Relaxed crystal structures

Co2CrIn (Fm-3m), relaxed in r2SCAN:
{"group": "Fm-3m", "cell": {"a": 6.023}, "sites": [["Co", "8c", 0.25, 0.25, 0.25], ["Cr", "4a", 0, 0, 0], ["In", "4b", 0.5, 0.5, 0.5]]}
